Relaxed surfaces of SiBeRb2Se2Te2 (C2/c)

Miller indices refer to the conventional cell with roughly a = 6.0 Å, b = 13.8 Å, c = 15.2 Å, beta = 125.8°. A slab's termination, or an adsorbate's site, needn't be the most stable one. Unless it was free, the lattice is the bulk crystal's, which may come from another functional.

A (021) slab (4 Be, 8 Rb, 8 Se, 4 Si and 8 Te atoms), relaxed in PBEsol:
32
Lattice="5.9834 0 0 -0.1491 14.1135 0 0 0 26.6387" pbc="T T F"
Rb 2.023 12.691 8.284
Te 2.336 2.352 8.381
Se 0.595 9.266 8.531
Rb 0.586 5.738 8.599
Se 3.609 7.142 9.636
Te 5.123 13.914 9.994
Be 5.1 8.759 10.128
Si 2.113 8.784 10.154
Si 0.8 1.779 10.26
Be 3.781 1.793 10.311
Se 5.282 3.419 10.782
Te 3.626 10.682 10.761
Se 2.288 1.342 11.937
Te 0.614 8.021 12.009
Rb 2.455 4.827 12.44
Rb 0.748 11.989 12.742
Rb 5.235 1.816 13.897
Rb 3.529 8.979 14.199
Te 5.369 5.784 14.629
Se 3.695 12.463 14.702
Te 2.357 3.124 15.878
Se 0.701 10.386 15.856
Be 2.203 12.012 16.328
Si 5.183 12.027 16.379
Be 0.884 5.046 16.511
Si 3.87 5.021 16.485
Te 0.711 14.005 16.644
Se 2.375 6.663 17.002
Rb 5.397 8.067 18.039
Se 5.388 4.539 18.108
Te 3.648 11.453 18.258
Rb 3.96 1.114 18.354

A (001) slab (2 Be, 4 Rb, 4 Se, 2 Si and 4 Te atoms), relaxed in PBEsol:
16
Lattice="5.9834 0 0 2.9917 6.9792 0 0 0 25.3708" pbc="T T F"
Te 5.273 0.605 8.053
Rb 5.231 5.158 8.128
Se 2.231 3.127 8.489
Si 3.747 1.835 9.591
Be 6.734 1.871 9.629
Se 5.236 3.017 10.863
Te 2.26 0.464 11.065
Rb 8.159 5.127 11.331
Rb 3.957 1.852 14.039
Te 3.872 6.515 14.306
Se 6.88 3.962 14.508
Be 5.382 5.108 15.741
Si 2.385 5.145 15.779
Se 3.902 3.852 16.882
Rb 0.901 1.821 17.243
Te 6.843 6.374 17.317

A (130) slab (8 Be, 16 Rb, 16 Se, 8 Si and 16 Te atoms), relaxed in PBEsol with the first 28 atoms held:
64
Lattice="11.3694 0 0 -4.402 13.4103 0 0 0 28.6057" pbc="T T F"
Te -1.413 6.011 12.018
Rb 2.481 6.181 12.09
Be 4.687 10.977 12.284
Rb -0.031 2.339 12.529
Te 7.576 2.549 12.512
Se 3.658 2.879 12.453
Te 2.68 12.4 12.734
Rb -1.082 12.61 12.717
Se 6.598 12.07 12.793
Be 5.569 3.972 12.961
Rb 7.775 8.768 13.155
Te 0.299 8.938 13.228
Se 4.239 9.123 13.497
Si 2.301 10.247 13.936
Si 3.231 3.218 14.67
Se 1.293 4.342 15.109
Te 5.233 4.527 15.378
Rb 9.127 4.697 15.45
Be -0.036 9.493 15.644
Se 10.304 1.395 15.813
Rb 6.615 0.855 15.889
Te 2.853 1.065 15.872
Te -2.044 10.916 16.094
Rb 5.564 11.126 16.077
Se 1.874 10.586 16.153
Be 0.845 2.488 16.321
Rb 3.052 7.284 16.515
Te 6.945 7.454 16.588
Te 3.341 7.581 8.413
Si 1.294 6.376 8.46
Se -0.675 7.373 8.451
Rb 7.228 7.737 8.968
Te 0.927 4.074 9.123
Se 8.339 4.407 9.058
Rb 4.584 3.372 9.272
Se 0.128 13.407 9.283
Te 0.501 0.534 9.362
Rb 7.921 0.506 9.441
Be -1.795 12.718 9.39
Be -1.142 5.462 9.585
Rb 1.064 10.253 9.797
Te 4.981 10.487 9.857
Se -2.422 10.689 10.094
Si 6.994 11.801 10.551
Si 7.945 4.692 11.289
Se 5.995 5.805 11.71
Se -0.462 7.66 16.895
Si -2.412 8.773 17.317
Si 9.908 1.664 18.055
Se 7.955 2.776 18.512
Te 0.552 2.978 18.749
Rb 4.468 3.212 18.809
Be 6.675 8.003 19.021
Be 7.328 0.747 19.216
Te 5.031 12.93 19.244
Rb -2.389 12.959 19.165
Se 5.404 0.058 19.322
Rb 0.949 10.093 19.334
Se -2.806 9.058 19.548
Te 4.606 9.391 19.482
Rb -1.696 5.728 19.638
Si 4.239 7.089 20.146
Te 2.192 5.884 20.193
Se 6.208 6.092 20.155

A (13-3) slab (8 Be, 16 Rb, 16 Se, 8 Si and 16 Te atoms), relaxed in PBEsol with the first 30 atoms held:
64
Lattice="11.3694 0 0 4.1666 13.4853 0 0 0 28.324" pbc="T T F"
Te 7.502 2.95 11.8
Se 11.442 3.274 11.839
Rb 3.609 2.783 11.878
Be 10.292 11.412 11.993
Rb 12.766 6.533 12.057
Te 5.159 6.406 12.225
Se 9.077 6.231 12.511
Se 8.382 10.305 12.472
Te 12.3 10.13 12.758
Rb 4.692 10.004 12.926
Be 7.167 5.125 12.99
Rb 9.683 0.268 13.104
Se 6.016 13.262 13.143
Te 5.79 0.101 13.183
Si 7.955 12.187 13.692
Si 4.781 5.874 14.632
Te 2.779 4.476 15.141
Rb 10.255 4.308 15.22
Se 6.719 4.799 15.18
Be 5.569 12.937 15.334
Rb 8.043 8.058 15.398
Te 11.805 7.931 15.566
Se 3.658 11.831 15.813
Se 4.354 7.757 15.852
Te 7.576 11.656 16.099
Be 2.443 6.65 16.331
Rb 11.338 11.529 16.267
Rb 4.96 1.794 16.445
Se 8.496 1.303 16.485
Te 1.067 1.627 16.524
Se 4.849 1.952 8.195
Te 0.848 1.359 8.395
Si 2.841 2.699 8.375
Rb 8.162 1.083 8.747
Te 9.811 4.752 8.821
Rb 5.898 5.29 8.874
Se 2.335 4.711 9.126
Te 5.894 8.853 9.054
Se 13.223 8.703 9.206
Be 3.793 9.686 9.221
Be 11.794 3.538 9.624
Rb 9.366 8.382 9.728
Rb 7.143 12.121 9.724
Se 10.69 11.628 9.789
Te 14.674 12.022 9.87
Si 12.659 10.596 10.33
Si 9.493 4.355 11.269
Si 10.445 0.222 17.055
Si 11.446 7.466 17.994
Te 9.43 6.04 18.454
Se 2.045 6.434 18.535
Rb 5.592 5.941 18.599
Rb 3.37 9.68 18.596
Be 8.144 1.039 18.7
Be 8.942 8.376 19.103
Se 10.881 9.359 19.118
Se 10.4 13.351 19.198
Te 6.841 9.209 19.27
Rb 6.837 12.772 19.45
Te 14.294 13.31 19.503
Rb 11.776 3.493 19.577
Si 5.727 1.878 19.949
Te 7.721 3.218 19.929
Se 3.72 2.625 20.129

A (151) slab (10 Be, 20 Rb, 20 Se, 10 Si and 20 Te atoms), relaxed in PBEsol with the first 30 atoms held:
80
Lattice="14.1143 0 0 3.6091 16.1072 0 0 0 27.1724" pbc="T T F"
Be 5.647 12.595 11.523
Te 6.215 7.699 11.603
Rb 2.296 7.642 12.138
Se 13.019 9.134 12.09
Se 10.955 12.371 12.119
Si 12.627 13.921 12.237
Rb 5.162 4.045 12.457
Rb 9.515 9.122 12.463
Si 5.659 15.354 12.682
Se 3.722 0.796 12.801
Se 1.658 4.033 12.83
Rb 12.381 5.525 12.782
Te 8.462 5.468 13.316
Be 9.03 0.572 13.396
Te 11.009 2.097 13.53
Te 0.122 0.505 13.643
Be 2.101 2.03 13.777
Te 6.278 13.242 13.856
Se 13.082 14.676 14.343
Se 7.409 1.806 14.372
Rb 16.473 13.184 14.391
Si 9.081 3.356 14.491
Rb 5.226 9.587 14.71
Rb 9.578 14.665 14.716
Si 2.113 4.789 14.935
Rb 12.445 11.068 15.035
Se 3.785 6.339 15.054
Se 15.835 9.576 15.083
Be 9.094 6.114 15.649
Te 8.525 11.01 15.57
Se 5.148 9.022 8.312
Rb 8.649 8.983 8.336
Se 7.225 5.807 8.367
Rb 15.771 10.318 8.541
Si 5.663 4.282 8.685
Te 12.029 10.506 8.806
Te 6.168 2 9.1
Te 3.595 5.46 9.143
Te 14.463 6.977 9.062
Be 5.557 7.069 9.272
Be 12.63 5.418 9.41
Se 12.701 3.4 9.704
Se 10.922 6.791 9.857
Rb 1.786 2.278 10
Si 12.586 8.371 9.967
Rb 9.413 3.595 10.22
Si 5.582 9.816 10.407
Rb 8.7 14.532 10.462
Rb 12.132 0.147 10.629
Se 7.267 11.345 10.555
Se 5.23 14.592 10.572
Be 12.596 11.145 11.132
Te 12.008 16.045 11.07
Te 14.577 12.672 11.314
Te 3.674 11.049 11.439
Te 11.067 7.66 15.733
Te 14.277 6.038 15.859
Be 2.144 7.564 16.041
Te 2.732 2.664 16.102
Rb 13.113 2.455 16.544
Se 9.511 4.117 16.601
Se 7.473 7.364 16.617
Rb 6.04 4.177 16.71
Si 9.158 8.894 16.766
Rb 5.327 15.114 16.953
Rb 9.345 0.325 17.172
Si 16.269 10.339 17.205
Se 3.818 11.918 17.315
Se 16.154 15.309 17.468
Be 16.224 13.292 17.762
Be 9.184 11.641 17.9
Te 11.145 13.25 18.029
Te 4.963 0.602 18.072
Te 14.392 11.733 18.11
Te 2.711 8.203 18.366
Si 9.077 14.427 18.487
Rb 13.083 8.392 18.631
Rb 6.091 9.726 18.837
Se 7.515 12.902 18.805
Se 9.592 9.688 18.86

A (24-1) slab (10 Be, 20 Rb, 20 Se, 10 Si and 20 Te atoms), relaxed in PBEsol with the first 34 atoms held:
80
Lattice="14.1143 0 0 -7.0857 16.9895 0 0 0 27.7396" pbc="T T F"
Rb 4.726 6.285 11.678
Rb 5.532 0.352 11.789
Te -0.314 2.566 11.998
Se 9.037 0.511 12.126
Be 8.594 2.725 12.198
Si -1.986 11.244 12.223
Te -2.606 13.649 12.459
Se 3.286 3.168 12.655
Rb 5.342 16.112 12.676
Se -3.659 9.87 12.948
Rb 1.313 13.914 12.927
Te -4.853 16.378 13.144
Si 1.613 1.793 13.381
Be 5.147 10.312 13.405
Se 4.704 12.526 13.477
Te -0.059 10.471 13.605
Rb 8.209 12.685 13.815
Rb 9.015 6.753 13.925
Te 3.169 8.966 14.135
Se -1.595 6.911 14.263
Be -2.037 9.126 14.335
Si 8.582 0.655 14.359
Te 7.963 3.06 14.596
Rb 1.796 5.523 14.812
Se 6.768 9.568 14.791
Rb 11.882 3.326 15.063
Se -0.176 16.27 15.084
Te 5.716 5.789 15.28
Si 5.096 8.194 15.517
Be -5.485 16.713 15.541
Se 1.158 1.937 15.613
Te 3.424 16.872 15.741
Rb 4.663 2.096 15.951
Rb -1.617 13.153 16.061
Te 4.666 0.96 8.098
Si -2.094 15.646 8.531
Rb 9.04 0.784 8.779
Se -3.682 14.133 8.775
Se 4.981 16.673 9.211
Te -0.029 14.635 9.302
Rb -5.895 16.982 9.446
Be 5.041 14.689 9.61
Te 3.209 13.091 9.825
Rb 9.025 11.039 9.876
Se -1.612 11.072 9.973
Te 8.014 7.267 10.069
Be -2.009 13.265 10.055
Si 8.533 5.003 10.544
Se 6.799 13.661 10.527
Rb 1.991 9.558 10.659
Se 6.975 3.449 10.777
Rb -1.744 7.366 10.976
Te 5.719 9.883 11.023
Se 1.428 6.166 11.187
Si 5.107 12.301 11.23
Te 10.599 4.064 11.401
Be 1.511 4.194 11.719
Be 1.599 15.244 16.021
Te 6.625 15.374 16.338
Si -1.998 7.137 16.51
Se 1.681 13.272 16.553
Te -2.61 9.555 16.716
Rb 4.854 12.072 16.763
Se -3.865 15.988 16.963
Rb 1.118 9.88 17.08
Se 10.425 5.777 17.212
Si -5.423 14.435 17.195
Be 5.119 6.172 17.685
Te -4.905 12.17 17.671
Se 4.721 8.366 17.767
Te -0.099 6.347 17.914
Rb 8.199 8.398 17.864
Be -1.931 4.749 18.13
Rb 9.004 2.456 18.293
Te 3.139 4.803 18.438
Se 12.243 2.765 18.529
Rb 1.156 1.665 18.96
Se 6.792 5.304 18.964
Si 5.204 3.791 19.208
Te 5.529 1.489 19.641

A (11-1) slab (4 Be, 8 Rb, 8 Se, 4 Si and 8 Te atoms), relaxed in PBEsol with the first 12 atoms held:
32
Lattice="7.5934 0 0 1.12 12.5422 0 0 0 26.4428" pbc="T T F"
Rb 6.674 9.183 11.524
Se 8.261 12.53 11.454
Se 0.917 6.187 11.793
Si 5.419 0.981 12.577
Rb 1.457 2.65 12.754
Te 4.73 11.893 13.114
Te 3.268 8.609 13.329
Rb 5.421 5.31 13.688
Si 1.458 6.978 13.865
Se 5.96 1.773 14.649
Rb 1.323 11.319 14.919
Se 7.33 7.972 14.989
Te 5.742 9.669 7.831
Rb 7.933 5.838 8.525
Si 4.084 8.411 8.948
Se 0.855 2.71 9.212
Rb 3.759 12.538 9.431
Se 2.102 9.143 9.607
Te 4.395 6.237 9.976
Be 6.945 1.858 10.258
Te 4.814 2.795 10.974
Be 2.573 7.548 11.185
Be 4.304 0.412 15.258
Te 2.063 5.165 15.468
Be 7.526 6.102 16.184
Te 2.482 1.723 16.467
Se 5.895 11.359 16.836
Rb 4.238 7.964 17.011
Se 6.022 5.25 17.231
Si 3.914 12.091 17.495
Rb 6.538 2.122 17.918
Te 2.255 10.833 18.612

A (10-3) slab (10 Be, 20 Rb, 20 Se, 10 Si and 20 Te atoms), relaxed in PBEsol:
80
Lattice="13.9585 0 0 0 15.2883 0 0 0 26.4671" pbc="T T F"
Te 11.986 2.671 7.346
Te 8.952 10.315 7.346
Se 4.686 2.744 7.715
Se 2.293 10.388 7.715
Rb 8.637 2.999 8.321
Rb 12.301 10.643 8.321
Rb 1.352 1.851 8.35
Rb 5.627 9.495 8.35
Te 7.868 6.514 8.542
Te 13.069 14.158 8.542
Be 11.824 0.942 8.788
Rb 12.042 5.844 8.831
Be 9.113 8.586 8.788
Rb 8.896 13.488 8.831
Si 5.037 0.995 8.913
Si 1.942 8.639 8.913
Se 3.108 6.777 8.986
Se 3.871 14.421 8.986
Se 10.654 0.678 10.614
Se 10.284 8.322 10.614
Te 6.699 0.935 10.657
Te 0.28 8.579 10.657
Si 8.889 6.5 10.829
Si 12.048 14.144 10.829
Rb 5.137 4.465 10.938
Be 1.888 6.549 10.905
Rb 1.842 12.109 10.938
Be 5.091 14.193 10.905
Te 0.598 4.452 11.087
Te 6.381 12.096 11.087
Se 9.946 4.541 11.329
Se 10.992 12.186 11.329
Se 3.084 6.588 12.756
Te 7.382 6.769 12.779
Se 3.895 14.232 12.756
Te 13.555 14.413 12.779
Rb 12.149 2.58 13.175
Si 1.902 4.715 13.234
Be 8.734 4.715 13.234
Rb 8.788 10.224 13.175
Si 5.077 12.359 13.234
Be 12.204 12.359 13.234
Rb 12.149 6.85 13.292
Rb 8.788 14.494 13.292
Te 7.382 2.661 13.688
Se 3.084 2.842 13.712
Te 13.555 10.305 13.688
Se 3.895 10.486 13.712
Se 9.946 4.888 15.138
Se 10.992 12.532 15.138
Te 0.598 4.978 15.38
Te 6.381 12.622 15.38
Rb 5.137 4.965 15.529
Rb 1.842 12.609 15.529
Be 1.888 2.881 15.562
Si 8.889 2.93 15.638
Be 5.091 10.525 15.562
Si 12.048 10.574 15.638
Te 0.28 0.851 15.81
Te 6.699 8.495 15.81
Se 10.284 1.107 15.853
Se 10.654 8.751 15.853
Se 3.108 2.653 17.481
Se 3.871 10.297 17.481
Si 1.942 0.79 17.554
Rb 12.042 3.586 17.636
Si 5.037 8.435 17.554
Rb 8.896 11.23 17.636
Be 9.113 0.844 17.679
Be 11.824 8.488 17.679
Te 7.868 2.916 17.925
Te 13.069 10.56 17.925
Rb 8.637 6.431 18.146
Rb 1.352 7.579 18.117
Rb 12.301 14.075 18.146
Rb 5.627 15.223 18.117
Se 4.686 6.686 18.752
Se 2.293 14.33 18.752
Te 11.986 6.758 19.121
Te 8.952 14.403 19.121

A (10-1) slab (8 Be, 16 Rb, 16 Se, 8 Si and 16 Te atoms), relaxed in PBEsol with the first 20 atoms held:
64
Lattice="12.5922 0 0 0 13.9585 0 0 0 28.1264" pbc="T T F"
Be 8.431 1.858 12.606
Be 2.135 5.122 12.606
Si 8.431 8.798 12.606
Si 2.135 12.14 12.606
Te 6.645 7.475 13.74
Te 0.349 13.463 13.74
Se 6.919 3.049 13.789
Se 0.623 3.93 13.789
Rb 0.15 8.872 13.779
Rb 6.446 12.066 13.779
Rb 3.444 1.892 14.347
Rb 9.74 5.087 14.347
Se 9.267 10.028 14.337
Se 2.971 10.909 14.337
Te 9.541 0.496 14.387
Te 3.245 6.483 14.387
Si 7.756 1.818 15.52
Si 1.46 5.161 15.52
Be 7.756 8.837 15.52
Be 1.46 12.101 15.52
Rb 0.819 9.342 7.907
Rb 7.115 11.596 7.907
Se 10.163 10.135 8.236
Se 3.867 10.803 8.236
Te 10.999 0.862 8.277
Te 4.702 6.118 8.277
Be 9.334 9.252 9.85
Be 3.038 11.686 9.85
Si 9.533 1.584 9.968
Si 3.237 5.395 9.968
Te 7.403 0.637 10.653
Te 1.107 6.342 10.653
Rb 0.844 2.032 10.827
Rb 7.14 4.947 10.827
Rb 4.317 8.829 11.005
Se 7.606 10.118 10.951
Se 1.31 10.82 10.951
Rb 10.613 12.109 11.005
Te 10.156 7.484 11.35
Te 3.86 13.454 11.35
Se 10.058 3.066 11.534
Se 3.762 3.913 11.534
Se 6.128 10.045 16.592
Se 12.424 10.892 16.592
Te 6.031 0.505 16.777
Te 12.327 6.475 16.777
Rb 11.87 1.85 17.121
Rb 5.574 5.13 17.121
Se 8.58 3.138 17.176
Se 2.284 3.841 17.176
Rb 2.751 9.011 17.299
Rb 9.047 11.927 17.299
Te 8.783 7.616 17.474
Te 2.487 13.321 17.474
Si 6.654 8.564 18.158
Si 0.358 12.374 18.158
Be 6.853 2.272 18.277
Be 0.557 4.707 18.277
Te 5.188 7.841 19.85
Te 11.484 13.097 19.85
Se 6.023 3.156 19.89
Se 12.319 3.823 19.89
Rb 2.775 2.363 20.22
Rb 9.072 4.616 20.22

A (131) slab (8 Be, 16 Rb, 16 Se, 8 Si and 16 Te atoms), relaxed in PBEsol with the first 30 atoms held:
64
Lattice="11.3694 0 0 0.3214 15.2685 0 0 0 26.823" pbc="T T F"
Rb 10.576 12.039 11.265
Te 3.1 12.189 11.373
Si 6.032 6.292 11.521
Se 9.077 0.071 11.638
Te 5.159 0.406 11.652
Rb 1.397 0.615 11.682
Se 7.04 12.311 11.676
Rb 9.416 3.719 12.19
Te 5.654 3.927 12.22
Se 1.736 4.263 12.234
Se 4.094 7.292 12.196
Si 5.102 13.31 12.351
Te 8.034 7.413 12.499
Rb 0.558 7.563 12.607
Be 3.646 5.217 12.971
Be 2.765 12.198 13.852
Rb 5.853 9.852 14.216
Te 9.746 10.002 14.324
Si 1.309 4.105 14.471
Se 2.317 10.124 14.627
Se 4.675 13.153 14.589
Te 0.757 13.488 14.603
Rb 8.364 13.696 14.633
Rb 4.692 1.532 15.141
Se 10.74 5.105 15.147
Te 0.93 1.74 15.171
Se 8.382 2.076 15.185
Si 0.379 11.123 15.302
Te 3.311 5.226 15.45
Rb 7.204 5.376 15.558
Te 7.797 14.406 8.435
Be 0.681 1.528 8.503
Se 2.602 2.267 8.545
Rb 3.892 14.428 8.506
Te 9.898 2.67 8.705
Se 0.432 14.674 8.722
Rb 6.061 2.641 8.772
Si 10.77 8.514 9.115
Rb 2.686 5.54 9.25
Te 10.374 6.125 9.241
Se 6.429 6.49 9.277
Se 8.821 9.52 9.343
Si 9.477 0.292 9.379
Te 1.473 9.659 9.365
Be 8.33 7.401 10.004
Rb 5.391 9.7 9.964
Be 7.499 14.403 10.867
Be 10.281 3.013 15.956
Be 9.45 10.014 16.819
Rb 1.02 7.715 16.859
Si 7.982 1.855 17.444
Te 4.938 7.757 17.458
Se 8.959 7.895 17.479
Se 11.351 10.925 17.546
Te 7.406 11.29 17.582
Rb 3.725 11.875 17.573
Si 7.01 8.902 17.708
Se 5.978 2.741 18.101
Te 7.882 14.746 18.118
Rb 0.35 14.774 18.051
Be 5.409 0.619 18.32
Rb 2.519 2.987 18.317
Se 3.809 15.149 18.278
Te 9.983 3.009 18.388

A (132) slab (10 Be, 20 Rb, 20 Se, 10 Si and 20 Te atoms), relaxed in PBEsol with the first 32 atoms held:
80
Lattice="11.3694 0 0 5.0448 17.7032 0 0 0 29.2038" pbc="T T F"
Si 6.032 5.043 12.335
Rb 9.416 2.395 12.565
Te 5.654 2.595 12.63
Se 1.736 2.923 12.7
Rb 10.576 10.753 13.04
Be 7.488 13.127 13.073
Se 4.094 5.916 13.168
Te 3.1 10.883 13.172
Te 8.034 5.986 13.486
Se 7.04 10.952 13.491
Be 3.646 3.742 13.586
Rb 11.927 6.116 13.618
Se 9.398 13.945 13.958
Te 5.48 14.273 14.029
Rb 13.088 14.473 14.093
Si 5.102 11.825 14.324
Si 1.309 2.395 14.88
Rb 9.737 17.45 15.111
Se 8.382 0.275 15.245
Te 5.975 17.65 15.175
Rb 5.853 8.105 15.585
Be 14.134 10.479 15.618
Se 10.74 3.268 15.713
Te 9.746 8.234 15.717
Te 3.311 3.338 16.032
Se 13.686 8.304 16.036
Be 10.292 1.093 16.131
Rb 7.204 3.468 16.163
Se 4.675 11.297 16.504
Te 12.126 11.625 16.574
Rb 8.364 11.825 16.638
Si 11.748 9.177 16.869
Te 12.605 16.189 8.119
Rb 8.754 16.073 8.241
Be 0.782 0.829 8.546
Se 5.228 16.409 8.48
Se 2.72 1.499 8.705
Te 10.018 1.975 8.874
Rb 6.131 1.841 9.039
Si 14.587 17.244 9.199
Rb 2.713 4.611 9.944
Te 10.391 5.273 10.073
Se 6.437 5.607 10.156
Si 10.77 7.651 10.348
Rb 4.083 13.755 10.55
Be 12.27 15.826 10.539
Te 7.886 13.419 10.647
Se 8.812 8.595 10.725
Te 12.834 8.75 10.78
Be 8.333 6.393 11.026
Se 11.857 13.645 10.982
Rb 5.368 8.656 11.357
Se 14.146 16.758 11.401
Te 10.232 16.892 11.546
Rb 6.622 17.293 11.578
Si 9.879 14.431 11.777
Si 12.946 17.493 17.427
Rb 4.834 14.63 17.626
Te 12.593 15.031 17.658
Rb 12.413 5.564 17.847
Se 8.678 15.166 17.803
Se 5.923 0.576 18.221
Be 9.447 7.827 18.178
Te 4.946 5.47 18.424
Se 8.968 5.625 18.479
Te 9.894 0.801 18.557
Rb 2.327 0.465 18.654
Be 10.555 16.098 18.665
Si 7.01 6.569 18.856
Se 11.343 8.613 19.048
Te 7.389 8.948 19.131
Rb 3.698 9.609 19.259
Si 8.238 14.68 20.005
Rb 11.649 12.38 20.165
Te 7.762 12.246 20.33
Se 3.69 12.722 20.499
Be 5.628 13.391 20.658
Se 6.227 15.515 20.724
Rb 14.071 15.85 20.962
Te 10.22 15.734 21.085
